Relaxed structures from a DFT study of the asymmetric 35.4° grain boundary (1 -4 1)/(-11 -4 5) (Σ27) in L12 Al3Li

They can include metastable forms and reference structures, such as a clean host or a free molecule. Learned potentials proposed many of the starting structures, and made any amorphous part.

A form of the boundary (285 Al and 95 Li atoms), relaxed in r2SCAN:
380
Lattice="13.2696 0 0.0132 -6.0317 15.3541 -0.0028 -0.0064 -4.4982 30.7547" pbc="T T T"
Al -3.016 7.677 0
Li -0.61 1.857 0.481
Al 0.597 4.413 0.46
Li 1.8 6.974 0.462
Al 3.008 9.524 0.488
Li 4.218 12.091 0.49
Al 5.422 14.655 0.489
Al 4.22 1.134 0.904
Al 5.429 3.699 0.917
Al 6.634 6.251 0.931
Al 7.833 8.811 0.937
Al -4.221 11.369 0.927
Al -3.017 13.927 0.925
Li 9.046 0.428 1.444
Al 10.254 2.985 1.433
Li -1.811 5.547 1.434
Al -0.598 8.115 1.444
Li 0.601 10.661 1.438
Al 1.806 13.206 1.446
Al 1.794 2.285 1.856
Al 3.008 4.854 1.853
Al 4.204 7.395 1.885
Al 5.411 9.953 1.895
Al 6.623 12.521 1.888
Al -5.434 15.076 1.871
Al 6.643 1.535 2.319
Li 7.862 4.116 2.314
Li -3.016 9.223 2.334
Al -1.793 11.795 2.317
Li -0.6 14.342 2.342
Al 9.043 6.67 2.358
Al 11.447 0.852 2.85
Al 0.598 5.993 2.838
Al -0.618 3.418 2.856
Al 1.815 8.533 2.853
Al 3.012 11.093 2.856
Al 4.208 13.666 2.861
Li 4.207 2.702 3.218
Li -4.256 12.956 3.232
Al 3.013 0.163 3.286
Al 5.409 5.267 3.272
Li 6.622 7.82 3.283
Al 7.816 10.373 3.284
Al 9.039 1.986 3.827
Al 10.222 4.539 3.797
Al -1.833 7.114 3.795
Al -0.616 9.685 3.814
Al 0.575 12.193 3.827
Al 1.785 14.791 3.795
Li 0.624 1.273 4.189
Al 1.854 3.868 4.172
Li 5.435 11.557 4.213
Li 3.001 6.423 4.254
Al 4.255 8.942 4.296
Al 6.604 14.104 4.284
Al 6.635 3.129 4.511
Al -3.045 10.822 4.538
Al 5.397 0.595 4.625
Al 7.805 5.65 4.635
Al -1.855 13.352 4.6
Al 9.022 8.256 4.665
Al 11.43 2.392 5.207
Li -0.641 5.039 5.166
Li 1.823 10.035 5.219
Al 3.011 12.696 5.222
Li 10.212 -0.085 5.287
Al 0.574 7.547 5.261
Al 4.212 4.25 5.549
Al 5.454 6.803 5.625
Al 7.804 11.991 5.575
Al -4.212 14.505 5.58
Al 3.104 1.73 5.679
Al 6.737 9.379 5.698
Al 10.081 6.155 6.129
Li 0.402 13.829 6.061
Al 7.65 0.954 6.184
Li -1.899 8.646 6.161
Al 0.626 2.898 6.314
Li 8.891 3.534 6.446
Al -0.92 11.305 6.355
Al 4.348 10.59 6.455
Al 1.772 5.42 6.569
Al -0.4 0.301 6.657
Al 3.068 7.863 6.724
Al 5.376 13.244 6.697
Al 6.178 3.154 7.067
Al -3.607 10.705 7.067
Al 7.345 5.945 7.34
Al 1.544 11.728 7.327
Al -2.244 13.721 7.259
Al 5.093 0.661 7.426
Al -1.835 3.911 7.443
Al 8.677 8.279 7.455
Al 0.472 9.077 7.633
Al -0.675 6.505 7.689
Al 2.799 14.161 7.653
Li 4.493 5.526 7.938
Li 6.496 11.151 8.01
Al -4.849 13.163 7.968
Li 2.252 0.655 8.149
Li 10.596 1.009 8.136
Al 2.537 3.46 8.248
Li 5.824 8.306 8.196
Al 2.97 9.862 8.506
Al -0.007 2.324 8.709
Li 9.823 5.84 8.773
Li 0.044 13.501 8.81
Li 7.522 1.178 9.048
Li -2.231 8.938 9.136
Al -2.304 11.811 9.09
Al 7.379 4.082 9.192
Al 4.875 2.686 9.288
Al 1.443 5.87 9.316
Li 8.616 10.391 9.398
Al -0.113 -0.216 9.46
Al 4.85 13.655 9.455
Al 3.581 7.5 9.62
Al 9.8 3.127 9.806
Al 0.137 10.783 9.792
Al 2.421 12.317 9.789
Al -1.096 4.711 9.866
Al 8.328 7.794 10.159
Li 2.451 -1.294 10.318
Al 4.928 0.185 10.254
Al 6.037 6.312 10.277
Al 7.228 12.539 10.459
Al 3.648 4.825 10.582
Li 4.839 11.043 10.593
Li 0.061 8.072 10.668
Al 1.222 3.46 10.782
Al 9.68 0.488 10.884
Al -1.24 1.948 10.98
Al 2.413 9.652 11.018
Al 7.289 -0.895 11.144
Al -2.443 6.708 11.19
Al -1.153 12.948 11.301
Li 8.462 5.224 11.357
Al 6.041 3.767 11.51
Al -3.555 11.509 11.517
Al 7.236 9.951 11.603
Al 1.186 0.829 11.741
Li 3.615 2.257 11.674
Al 4.871 8.489 11.824
Li 12.039 -0.674 11.931
Al 2.377 7.024 11.981
Al 0.047 5.586 12.129
Al 3.649 13.26 12.055
Al 10.828 4.098 12.25
Al 8.452 2.601 12.339
Al -1.157 10.305 12.295
Li 1.218 11.828 12.251
Li -3.613 8.888 12.464
Al 6.057 1.186 12.556
Al 3.621 -0.289 12.687
Al 7.243 7.344 12.677
Al 1.201 -1.776 12.841
Li 4.835 5.896 12.883
Al 6.038 12.103 13.013
Al 2.423 4.433 13.07
Li -0.011 2.974 13.242
Al 3.643 10.647 13.198
Al 10.821 1.467 13.376
Al -1.207 7.742 13.427
Al 1.184 9.168 13.375
Li 8.466 0.021 13.499
Al 6.054 -1.41 13.638
Al 9.675 6.24 13.648
Al 7.273 4.762 13.824
Li -2.394 12.477 13.805
Al 4.837 3.286 13.982
Al -4.827 10.992 13.952
Al 2.408 1.819 14.131
Li 6.07 9.508 14.136
Al -0.003 0.35 14.264
Al 3.637 8.049 14.288
Al 10.863 -1.113 14.45
Li 1.204 6.581 14.465
Al -1.21 5.122 14.596
Al 2.422 12.782 14.595
Al -0.002 11.321 14.721
Li 9.659 3.619 14.769
Al 7.272 2.153 14.889
Al -2.39 9.865 14.856
Al 8.476 8.379 15.035
Li 4.844 0.682 15.061
Al 2.414 -0.781 15.222
Al 6.059 6.894 15.194
Li 0.012 -2.246 15.378
Al 3.631 5.431 15.378
Al 4.848 11.643 15.534
Al 1.203 3.969 15.562
Al -1.214 2.484 15.721
Li 2.419 10.18 15.694
Al 9.652 0.997 15.9
Al -0.01 8.709 15.867
Al 7.265 -0.459 16.034
Li -2.397 7.243 15.987
Al 4.84 -1.919 16.16
Al 8.473 5.741 16.16
Li 6.058 4.281 16.291
Al -3.601 11.975 16.306
Al 3.625 2.813 16.468
Al 7.265 10.512 16.492
Li 1.192 1.354 16.62
Al 4.854 9.044 16.624
Al 12.09 -0.13 16.804
Al 2.425 7.577 16.774
Al -0.011 6.1 16.931
Li 9.656 -1.615 16.951
Al -2.413 4.622 17.107
Al 1.208 12.273 17.118
Al 8.469 3.12 17.328
Li -1.204 10.842 17.256
Al 6.078 1.694 17.381
Al -3.558 9.396 17.38
Li 7.274 7.889 17.514
Al 3.62 0.216 17.558
Al 1.225 -1.241 17.742
Al 4.839 6.43 17.685
Li 2.428 4.966 17.872
Al 6.061 12.638 17.915
Al 0.02 3.518 18.078
Al 3.641 11.152 18.069
Al 1.205 9.677 18.2
Li 10.875 1.974 18.292
Al -1.19 8.261 18.416
Li 6.045 -0.965 18.504
Al 8.42 0.557 18.461
Al -3.566 6.764 18.506
Al 7.215 5.277 18.626
Al 3.613 -2.397 18.701
Al 4.886 3.839 18.775
Li -4.777 11.537 18.825
Al 2.391 2.373 18.931
Al 6.076 10.034 19.014
Li 3.647 8.605 19.081
Al 10.817 -0.647 19.238
Al 0.026 0.911 19.153
Al 1.221 7.096 19.245
Li -1.2 5.638 19.399
Al 8.415 -2.086 19.454
Al 9.705 4.155 19.566
Al -0.026 11.757 19.611
Al 4.849 1.21 19.738
Al 8.502 8.914 19.775
Al -2.418 10.375 19.871
Al 6.04 7.402 19.974
Li 7.201 2.79 20.088
Li 2.423 -0.181 20.163
Al 3.615 6.037 20.174
Al 0.034 -1.677 20.296
Li 4.812 12.156 20.437
Al 1.225 4.551 20.479
Al 2.334 10.677 20.502
Al -1.066 3.068 20.597
Al 8.358 6.151 20.89
Al -2.538 7.736 20.949
Al 4.841 -1.454 20.966
Al 7.125 0.079 20.964
Al 3.681 3.362 21.136
Al 2.413 -2.792 21.301
Al 7.375 11.078 21.296
Li -1.354 0.471 21.358
Al 5.819 4.992 21.44
Al 2.387 8.176 21.468
Li 9.493 1.925 21.62
Al -0.117 6.781 21.563
Al 9.567 -0.949 21.665
Li -0.26 9.684 21.707
Li 7.218 -2.639 21.946
Li -2.561 5.022 21.982
Al 7.269 8.539 22.047
Al 4.293 1 22.25
Al 4.725 7.402 22.508
Li 1.438 2.556 22.56
Li -3.334 9.853 22.62
Li 5.01 10.207 22.606
Li 0.766 -0.289 22.746
Al 12.111 -2.301 22.787
Li 2.769 5.336 22.818
Al 4.464 -3.298 23.102
Al 6.79 1.786 23.123
Al 7.937 4.357 23.067
Al -1.415 2.583 23.301
Al 9.097 6.951 23.312
Al 2.17 10.201 23.33
Al 5.718 -0.865 23.429
Al -0.083 4.917 23.415
Al 9.507 -2.858 23.496
Al 10.869 0.157 23.689
Al 1.084 7.708 23.688
Al 4.195 2.999 24.032
Al 1.887 -2.382 24.059
Al 7.662 10.561 24.099
Al 5.491 5.442 24.186
Al 2.914 0.272 24.3
Li -1.629 7.329 24.309
Al 8.183 -0.443 24.401
Al 6.636 7.965 24.441
Li 9.161 2.216 24.595
Al -2.819 4.707 24.627
Al -0.388 9.908 24.572
Li 6.86 -2.967 24.694
Al 0.525 1.483 25.058
Al 1.808 4.06 25.131
Al 4.159 9.132 25.076
Al 11.474 -3.642 25.176
Al -0.542 -1.129 25.181
Al 3.05 6.613 25.207
Al 4.251 -1.834 25.533
Li 5.439 0.827 25.537
Al 6.688 3.315 25.494
Al -4.168 8.47 25.548
Li -2.95 10.947 25.469
Li 7.903 5.823 25.59
Al -1.76 2.606 26.09
Al -0.543 5.212 26.121
Al 1.865 10.268 26.131
Al 9.117 -2.49 26.155
Al 10.308 0.041 26.217
Al 0.627 7.733 26.244
Al 0.658 -3.242 26.471
Li 1.827 -0.694 26.542
Al 3.007 1.921 26.46
Li 4.261 4.439 26.502
Al 5.408 6.994 26.584
Li 6.638 9.589 26.567
Al 6.687 -1.331 26.929
Al 7.878 1.177 26.942
Al -1.777 8.876 26.929
Al 5.477 -3.928 26.96
Al 9.095 3.749 26.961
Al -2.96 6.324 26.959
Li 11.518 -2.093 27.524
Al -0.554 0.489 27.471
Li 0.64 3.043 27.473
Al 1.854 5.595 27.484
Li 3.055 8.161 27.538
Al 4.249 10.699 27.47
Al 3.054 -2.804 27.894
Al 4.25 -0.23 27.9
Al 5.447 2.329 27.902
Al 6.664 4.869 27.918
Al 7.881 7.445 27.9
Al -4.185 10.01 27.906
Li 7.862 -3.48 28.414
Al 9.055 -0.933 28.439
Li 10.278 1.639 28.421
Al -1.781 4.192 28.398
Li -0.6 6.747 28.441
Al 0.619 9.327 28.437
Al 12.696 -4.213 28.885
Al 0.639 -1.658 28.868
Al 1.852 0.909 28.861
Al 3.058 3.467 28.87
Al 4.254 6.008 28.903
Al 5.468 8.577 28.899
Al 5.456 -2.343 29.309
Li 6.661 0.202 29.318
Al 7.86 2.747 29.312
Li 9.074 5.316 29.321
Al -2.992 7.878 29.323
Li -1.784 10.435 29.312
Al 10.279 -3.065 29.83
Al 11.483 -0.507 29.828
Al -0.571 2.051 29.818
Al 0.629 4.611 29.825
Al 1.833 7.163 29.839
Al 3.042 9.728 29.852
Al 1.84 -3.792 30.267
Li 3.044 -1.229 30.265
Al 4.255 1.338 30.268
Li 5.463 3.889 30.294
Al 6.665 6.45 30.296
Li 7.873 9.006 30.275
Al -1.787 5.737 30.749
Al 6.628 -4.498 30.755
Al 7.837 -1.941 30.758
Al 9.042 0.627 30.761
Al -0.582 8.305 30.752

A form of the boundary (285 Al and 95 Li atoms), relaxed in r2SCAN:
380
Lattice="13.2696 0 0.0021 -6.0317 15.3541 -0.0099 0.0066 -4.6915 30.7242" pbc="T T T"
Al 6.635 0 0
Al 7.842 2.558 0.009
Al 9.049 5.129 0.01
Al -3.016 7.677 0
Li -0.61 1.858 0.476
Al 0.599 4.411 0.455
Li 1.798 6.97 0.456
Al 3.012 9.521 0.487
Li 4.219 12.087 0.494
Al 5.424 14.653 0.488
Al 4.218 1.137 0.904
Al 5.427 3.7 0.926
Al 6.631 6.257 0.939
Al 7.835 8.813 0.943
Al -4.223 11.365 0.926
Al -3.016 13.925 0.921
Li 9.043 0.429 1.443
Al 10.254 2.986 1.429
Li -1.812 5.544 1.431
Al -0.599 8.11 1.434
Li 0.604 10.656 1.422
Al 1.804 13.204 1.441
Al 3.009 4.851 1.848
Al 0.599 -0.279 1.868
Al 1.795 2.289 1.855
Al 4.205 7.397 1.89
Al 5.415 9.954 1.903
Al 6.623 12.518 1.892
Al 6.635 1.537 2.319
Li 7.857 4.122 2.315
Li -3.018 9.217 2.329
Al -1.79 11.789 2.306
Li -0.604 14.342 2.334
Al 9.038 6.669 2.362
Al 11.445 0.855 2.842
Al 0.597 5.988 2.833
Al 1.812 8.53 2.841
Al -0.618 3.419 2.851
Al 3.012 11.087 2.859
Al 4.208 13.666 2.856
Li 4.202 2.698 3.223
Li -4.252 12.952 3.226
Al 3.012 0.161 3.287
Al 5.406 5.273 3.281
Li 6.625 7.828 3.3
Al 7.817 10.37 3.293
Al 7.806 -0.565 3.783
Al 9.031 1.99 3.821
Al 10.213 4.537 3.796
Al -1.837 7.105 3.786
Al -0.614 9.669 3.793
Al 0.564 12.184 3.801
Li 0.631 1.271 4.184
Al 1.852 3.871 4.176
Li 5.428 11.557 4.23
Li 3.005 6.425 4.251
Al 4.268 8.952 4.317
Al 6.61 14.105 4.277
Al 6.629 3.134 4.514
Al -3.033 10.81 4.524
Al 5.392 0.583 4.628
Al -1.851 13.339 4.59
Al 7.796 5.654 4.654
Al 9.023 8.256 4.679
Al 11.429 2.392 5.182
Li -0.639 5.039 5.168
Li 1.789 10.028 5.19
Al 2.987 12.697 5.204
Li 10.18 -0.064 5.26
Al 0.576 7.532 5.251
Al 4.205 4.254 5.553
Al 7.831 11.992 5.569
Al -4.203 14.496 5.598
Al 3.104 1.728 5.701
Al 5.46 6.822 5.652
Al 6.766 9.418 5.778
Li 0.415 13.802 6.049
Al 10.089 6.121 6.127
Li -1.893 8.604 6.144
Al 7.65 0.937 6.183
Al 0.613 2.908 6.306
Li 8.878 3.514 6.445
Al -0.936 11.28 6.352
Al 4.275 10.609 6.487
Al -0.392 0.316 6.623
Al 1.776 5.434 6.61
Al 3.058 7.888 6.651
Al 5.303 13.322 6.664
Al -3.623 10.61 7.036
Al 6.156 3.125 7.062
Al -2.208 13.698 7.247
Al 1.547 11.685 7.308
Al 5.116 0.623 7.418
Al -1.84 3.864 7.43
Al 7.301 5.919 7.383
Al 8.729 8.174 7.464
Al 0.405 9.056 7.607
Al -0.671 6.46 7.714
Al 2.771 14.137 7.67
Li 4.479 5.501 7.932
Al 6.411 11.311 7.961
Al -4.758 13.098 7.967
Li 2.304 0.616 8.217
Li 10.619 0.914 8.155
Al 2.535 3.414 8.224
Li 5.913 8.443 8.362
Al 2.866 9.778 8.504
Al -0.02 2.234 8.676
Li 9.821 5.743 8.764
Li 0.05 13.425 8.805
Al -2.332 11.752 9.04
Li 7.513 1.115 9.066
Al 7.383 4.006 9.188
Li -2.252 8.884 9.169
Al 4.862 2.616 9.28
Li 8.501 10.285 9.33
Al -0.108 -0.331 9.408
Al 1.394 5.756 9.384
Al 4.838 13.553 9.44
Li 3.556 7.432 9.572
Al 9.792 3.037 9.803
Al 0.127 10.711 9.794
Al 2.417 12.246 9.781
Al -1.11 4.607 9.859
Al 4.911 0.094 10.234
Al 8.363 7.694 10.174
Li 2.442 -1.392 10.33
Al 6.057 6.22 10.277
Al 7.218 12.419 10.442
Li 4.861 10.885 10.495
Al 3.645 4.764 10.557
Li 0.07 7.989 10.643
Al 1.221 3.329 10.757
Al 9.664 0.389 10.879
Al -1.244 1.842 10.948
Al 2.438 9.552 11.024
Al 7.276 -0.987 11.138
Al -2.443 6.615 11.181
Al -1.168 12.844 11.278
Li 8.455 5.13 11.357
Al 6.037 3.677 11.503
Al -3.579 11.386 11.469
Al 7.24 9.828 11.627
Al 1.181 0.711 11.716
Li 3.611 2.167 11.658
Al 4.868 8.373 11.791
Li 12.037 -0.776 11.905
Al 2.376 6.918 11.916
Al 3.647 13.15 12.038
Al 0.036 5.477 12.12
Al 10.827 3.998 12.239
Li 1.211 11.721 12.232
Al 8.443 2.501 12.323
Al -1.17 10.198 12.274
Al 6.048 1.088 12.539
Li -3.607 8.777 12.481
Al 3.619 -0.391 12.676
Al 7.244 7.235 12.682
Al 1.203 -1.883 12.83
Li 4.827 5.797 12.873
Al 2.422 4.336 13.042
Al 6.03 11.993 12.982
Li -0.016 2.86 13.216
Al 3.645 10.549 13.188
Al 10.818 1.361 13.349
Al -1.207 7.634 13.413
Al 1.176 9.06 13.355
Li 8.462 -0.084 13.487
Al 6.051 -1.518 13.626
Al 9.671 6.133 13.637
Al 7.265 4.654 13.82
Li -2.396 12.364 13.78
Al -4.834 10.883 13.939
Al 4.831 3.182 13.974
Al 2.405 1.714 14.113
Li 6.056 9.391 14.125
Al -0.006 0.246 14.244
Al 3.63 7.937 14.267
Al 10.864 -1.221 14.435
Li 1.205 6.477 14.424
Al -1.215 5.012 14.575
Al 2.427 12.672 14.578
Al -0.004 11.208 14.703
Li 9.653 3.511 14.751
Al -2.398 9.755 14.845
Al 7.265 2.046 14.875
Li 4.836 0.576 15.041
Al 8.466 8.267 15.03
Al 2.403 -0.89 15.2
Al 6.051 6.78 15.195
Al 3.625 5.322 15.361
Li -6.026 12.999 15.351
Al 1.199 3.864 15.527
Al 4.847 11.535 15.521
Al -1.217 2.378 15.691
Li 2.414 10.069 15.681
Al -0.016 8.598 15.847
Al 9.648 0.889 15.877
Al 7.253 -0.564 16.019
Li -2.404 7.134 15.971
Al 4.822 -2.027 16.144
Al 8.465 5.632 16.146
Li 6.044 4.168 16.297
Al -3.615 11.866 16.287
Al 3.619 2.708 16.455
Al 7.256 10.398 16.477
Li 1.193 1.254 16.596
Al 4.844 8.931 16.609
Al 2.419 7.462 16.747
Al 12.083 -0.238 16.783
Li 9.645 -1.719 16.942
Al -0.016 5.991 16.901
Al -2.421 4.511 17.085
Al 1.199 12.162 17.095
Li -1.213 10.728 17.235
Al 8.456 3.011 17.309
Al 6.073 1.585 17.367
Al -3.568 9.283 17.373
Al 3.604 0.095 17.533
Li 7.265 7.784 17.506
Al 1.219 -1.348 17.74
Al 4.828 6.308 17.679
Li 2.423 4.848 17.849
Al 6.047 12.527 17.891
Al 0.006 3.41 18.039
Al 3.63 11.036 18.046
Li 10.856 1.867 18.24
Al 1.201 9.557 18.183
Al 8.42 0.447 18.448
Al -1.194 8.144 18.398
Li 6.038 -1.076 18.49
Al -3.578 6.647 18.483
Al 7.214 5.168 18.602
Al 3.602 -2.506 18.684
Al 4.873 3.726 18.806
Li -4.788 11.421 18.817
Al 2.381 2.272 18.93
Al 6.068 9.934 19.006
Al 0.009 0.816 19.095
Li 3.639 8.477 19.063
Al 1.212 6.967 19.219
Al 10.828 -0.742 19.252
Al 8.418 -2.199 19.443
Li -1.206 5.515 19.364
Al 9.692 4.03 19.541
Al -0.027 11.632 19.583
Al 4.811 1.093 19.697
Al 8.493 8.803 19.773
Al -2.414 10.255 19.842
Al 6.028 7.315 19.964
Li 7.18 2.656 20.079
Li 2.388 -0.241 20.227
Al 3.604 5.881 20.165
Al 0.032 -1.775 20.28
Al 1.192 4.424 20.444
Li 4.808 12.037 20.391
Al -1.114 2.951 20.548
Al 2.338 10.551 20.488
Al 4.832 -1.602 20.94
Al 7.122 -0.066 20.927
Al 8.36 6.037 20.862
Al -2.543 7.607 20.919
Li 3.694 3.213 21.15
Al 2.412 -2.908 21.281
Al 5.855 4.889 21.338
Al 7.358 10.975 21.314
Li -1.251 0.359 21.392
Al 2.387 8.029 21.442
Al -0.134 6.638 21.533
Li 9.501 1.76 21.552
Al 9.582 -1.107 21.681
Li -0.263 9.53 21.656
Li 7.2 -2.78 21.917
Li -2.571 4.901 21.958
Al 7.269 8.411 22.045
Al 4.383 0.866 22.217
Li 1.336 2.201 22.36
Al 4.714 7.231 22.497
Li 4.945 10.029 22.505
Li -3.369 9.731 22.566
Al 12.008 -2.454 22.754
Al 0.838 -0.667 22.76
Li 2.771 5.143 22.789
Al 7.921 4.185 23.008
Al 4.479 -3.492 23.051
Al 6.844 1.589 23.115
Al -1.479 2.47 23.257
Al -0.052 4.726 23.338
Al 9.089 6.781 23.292
Al 2.134 10.021 23.303
Al 5.702 -1.04 23.414
Al 9.458 -3.054 23.474
Al 10.873 0.034 23.686
Al 1.093 7.52 23.659
Al 1.946 -2.678 24.058
Al 4.191 2.756 24.071
Al 5.473 5.211 24.112
Al 7.642 10.328 24.098
Al 2.974 0.036 24.235
Li -1.629 7.131 24.276
Al 8.185 -0.635 24.369
Al 6.637 7.737 24.416
Al -0.401 9.707 24.539
Li 9.143 2.041 24.578
Al -2.84 4.524 24.595
Li 6.834 -3.157 24.672
Al 0.483 1.227 24.944
Al 4.145 8.917 25.02
Al 1.789 3.823 25.07
Al 5.42 11.503 25.113
Al -0.582 -1.348 25.152
Al 3.045 6.391 25.168
Al 4.263 -2.052 25.518
Li 5.461 0.617 25.532
Al 6.673 3.113 25.47
Al -4.179 8.253 25.539
Li -2.931 10.709 25.462
Li 7.889 5.605 25.553
Al -1.774 2.389 26.043
Al 9.1 -2.694 26.131
Al -0.547 4.991 26.067
Al 1.858 10.061 26.094
Al 10.283 -0.165 26.197
Al 0.621 7.511 26.207
Al 0.639 -3.46 26.444
Al 2.982 1.692 26.404
Li 1.821 -0.912 26.492
Li 4.244 4.22 26.471
Al 5.397 6.773 26.546
Li 6.618 9.374 26.537
Al 6.685 -1.539 26.92
Al 7.863 0.976 26.929
Al 9.087 3.54 26.936
Al -2.963 6.107 26.926
Al -1.782 8.655 26.901
Al -0.557 11.209 26.939
Al -0.568 0.275 27.429
Li 0.624 2.817 27.422
Al 1.843 5.372 27.44
Al 4.237 10.484 27.434
Li 11.501 -2.307 27.495
Li 3.048 7.946 27.499
Al 3.042 -3.021 27.865
Al 4.238 -0.443 27.862
Al 5.437 2.114 27.881
Al 6.652 4.656 27.888
Al 7.867 7.226 27.87
Al -4.195 9.79 27.88
Li 7.854 -3.697 28.388
Al 9.04 -1.144 28.415
Li 10.267 1.427 28.392
Al -1.788 3.975 28.36
Li -0.608 6.523 28.406
Al 0.615 9.107 28.403
Al 0.626 -1.873 28.83
Al 1.834 0.69 28.819
Al 3.044 3.248 28.832
Al 4.241 5.793 28.873
Al 5.454 8.355 28.866
Al 6.65 10.924 28.854
Al 5.445 -2.559 29.28
Li 6.646 -0.011 29.299
Al 7.848 2.535 29.287
Li 9.062 5.101 29.291
Al -3.005 7.659 29.292
Li -1.793 10.215 29.279
Al 10.265 -3.281 29.8
Al 11.472 -0.721 29.795
Al -0.586 1.832 29.779
Al 0.618 4.388 29.783
Al 1.823 6.944 29.796
Al 3.031 9.507 29.818
Al 1.825 -4.009 30.234
Li 3.03 -1.442 30.227
Al 4.238 1.123 30.234
Li 7.859 8.787 30.246
Li 5.451 3.675 30.266
Al 6.65 6.234 30.266
Al -1.799 5.515 30.711
Al -0.593 8.086 30.713
